Relaxed surfaces of Ag2Cd2InV3O12 (Cc)

Miller indices refer to the conventional cell with roughly a = 12.7 Å, b = 13.6 Å, c = 7.0 Å, beta = 115.0°. A slab's termination, or an adsorbate's site, needn't be the most stable one. Unless it was free, the lattice is the bulk crystal's, which may come from another functional.

A (110) slab (8 Ag, 8 Cd, 4 In, 48 O and 12 V atoms), relaxed in r2SCAN with the first 44 atoms held:
80
Lattice="7.0162 0 0 2.4259 8.8509 0 0 0 32.2491" pbc="T T F"
O 7.231 1.721 11.546
Ag 2.406 3.635 11.755
Ag 5.914 3.665 11.78
O 4.773 5.797 11.802
O 4.12 1.733 12.037
O 4.763 8.524 12.493
Cd 2.547 8.849 12.898
V 3.731 0.477 13.115
O 7.45 8.206 13.193
V 4.208 5.788 13.428
O 3.723 4.184 13.634
O 7.628 3.697 13.703
Cd 7.715 5.982 13.659
O 2.831 6.761 13.705
O 5.56 6.208 14.456
O 3.402 1.045 14.72
O 6.91 1.162 14.82
V 7.239 2.839 15.118
Cd 3.629 3.132 15.555
O 5.845 3.584 15.81
Ag 1.684 0.004 16.044
O 7.876 5.914 16.012
Ag 5.192 0.027 16.063
O 1.516 2.945 16.237
O 3.63 5.477 16.413
In 5.789 5.669 16.512
V 2.191 6.075 17.118
O 5.87 7.645 17.347
O 2.362 7.79 17.47
O 3.913 2.677 17.747
O 6.642 2.026 18.415
O 5.855 4.712 18.386
Cd 1.781 2.849 18.507
O 1.874 5.179 18.497
V 5.291 3.109 18.662
O 1.942 0.539 18.959
V 5.699 8.272 18.981
In 6.871 0.086 19.283
O 4.712 0.215 19.456
O 5.382 7.059 20.091
O 4.805 3.168 20.277
Ag 3.488 5.112 20.512
Ag 6.996 5.082 20.487
O 2.347 7.244 20.534
O 3.188 4.237 7.385
O 6.2 4.273 7.484
In 8.209 4.418 7.938
V 4.66 4.526 8.305
O 8.346 6.279 8.78
O 4.637 6.101 8.892
O 6.404 1.203 8.976
O 2.138 0.588 9.632
O 1.296 3.189 9.585
O 4.581 3.499 9.663
Cd 4.317 1.294 9.778
V 0.706 1.596 9.908
V 8.146 6.861 10.346
O 6.774 7.931 10.341
In 4.676 7.48 10.464
O 2.56 7.708 10.814
O 7.888 5.576 11.435
O 1.726 3.179 20.784
O 6.944 1.121 21.246
Cd 4.701 1.402 21.535
V 1.332 1.928 21.831
O 2.613 0.778 21.925
V 8.761 7.216 22.164
Cd 5.105 7.414 22.309
O 8.304 5.598 22.4
O 7.313 8.128 22.473
O 4.954 5.232 22.595
O 2.998 7.675 23.254
O 1.094 2.479 23.469
O 5.045 2.518 23.529
Ag 6.533 0.776 24.045
V 4.901 4.235 23.982
Cd 1.273 4.548 24.308
Ag 3.095 1.788 24.422
O 3.385 4.421 24.787
O 6.233 4.637 24.956

A (100) slab (8 Ag, 8 Cd, 4 In, 48 O and 12 V atoms), relaxed in r2SCAN with the first 32 atoms held:
80
Lattice="7.0162 0 0 0 13.5015 0 0 0 25.641" pbc="T T F"
O 2.831 3.626 11.024
O 6.339 9.876 11.024
V 4.208 2.705 11.443
V 0.7 10.797 11.443
Cd 0.699 3.003 11.493
Ag 4.11 6.736 11.454
Ag 0.602 6.766 11.454
Cd 4.207 10.499 11.493
Ag 5.914 0.02 11.559
Ag 2.406 13.482 11.559
O 5.56 3.69 11.955
O 2.051 9.812 11.955
O 3.723 1.614 12.637
O 0.215 11.887 12.637
O 0.612 1.288 13.004
O 4.12 12.214 13.004
O 5.87 6.656 13.231
O 2.362 6.846 13.231
O 0.86 4.472 13.331
O 4.368 9.029 13.331
O 3.63 4.398 13.921
In 5.789 4.609 13.872
In 2.281 8.893 13.872
O 0.122 9.103 13.921
V 2.191 5.311 14.071
V 5.699 8.191 14.071
V 0.223 1.549 14.638
V 3.731 11.953 14.638
O 5.845 2.564 14.684
O 2.337 10.937 14.684
Cd 3.629 2.055 14.783
Cd 0.121 11.447 14.783
O 6.806 5.805 7.544
O 3.297 7.697 7.544
O 4.732 0.09 7.722
O 1.224 13.411 7.722
O 6.746 2.232 7.776
O 3.238 11.27 7.776
O 2.576 2.45 8.06
O 6.084 11.051 8.06
In 4.688 2.151 8.156
In 1.18 11.35 8.156
V 1.119 1.458 8.381
V 4.628 12.043 8.381
O 4.701 4.264 8.641
O 1.193 9.237 8.641
V 6.17 5.294 8.919
V 2.662 8.207 8.919
Cd 2.509 4.668 8.979
Cd 6.017 8.833 8.979
O 0.416 4.422 9.757
O 3.925 9.08 9.757
O 5.8 6.747 9.88
O 2.292 6.755 9.88
O 0.963 1.283 10.085
O 4.471 12.219 10.085
O 4.795 1.696 10.22
O 1.287 11.806 10.22
O 1.545 2.34 15.41
O 5.053 11.161 15.41
O 6.934 0.091 15.567
O 3.426 13.411 15.567
O 1.873 5.484 15.754
O 5.381 8.017 15.754
O 5.788 5.117 15.913
O 2.28 8.384 15.913
Ag 5.316 1.069 16.9
Ag 3.611 6.748 16.93
Ag 0.103 6.753 16.93
Ag 1.808 12.433 16.9
O 3.972 3.069 17.044
O 0.464 10.433 17.044
Cd 1.773 3.691 17.105
Cd 5.281 9.811 17.105
V 5.333 4.221 17.329
V 1.825 9.28 17.329
O 6.783 3.474 17.903
O 3.275 10.028 17.903
O 4.765 5.406 18.338
O 1.257 8.095 18.338
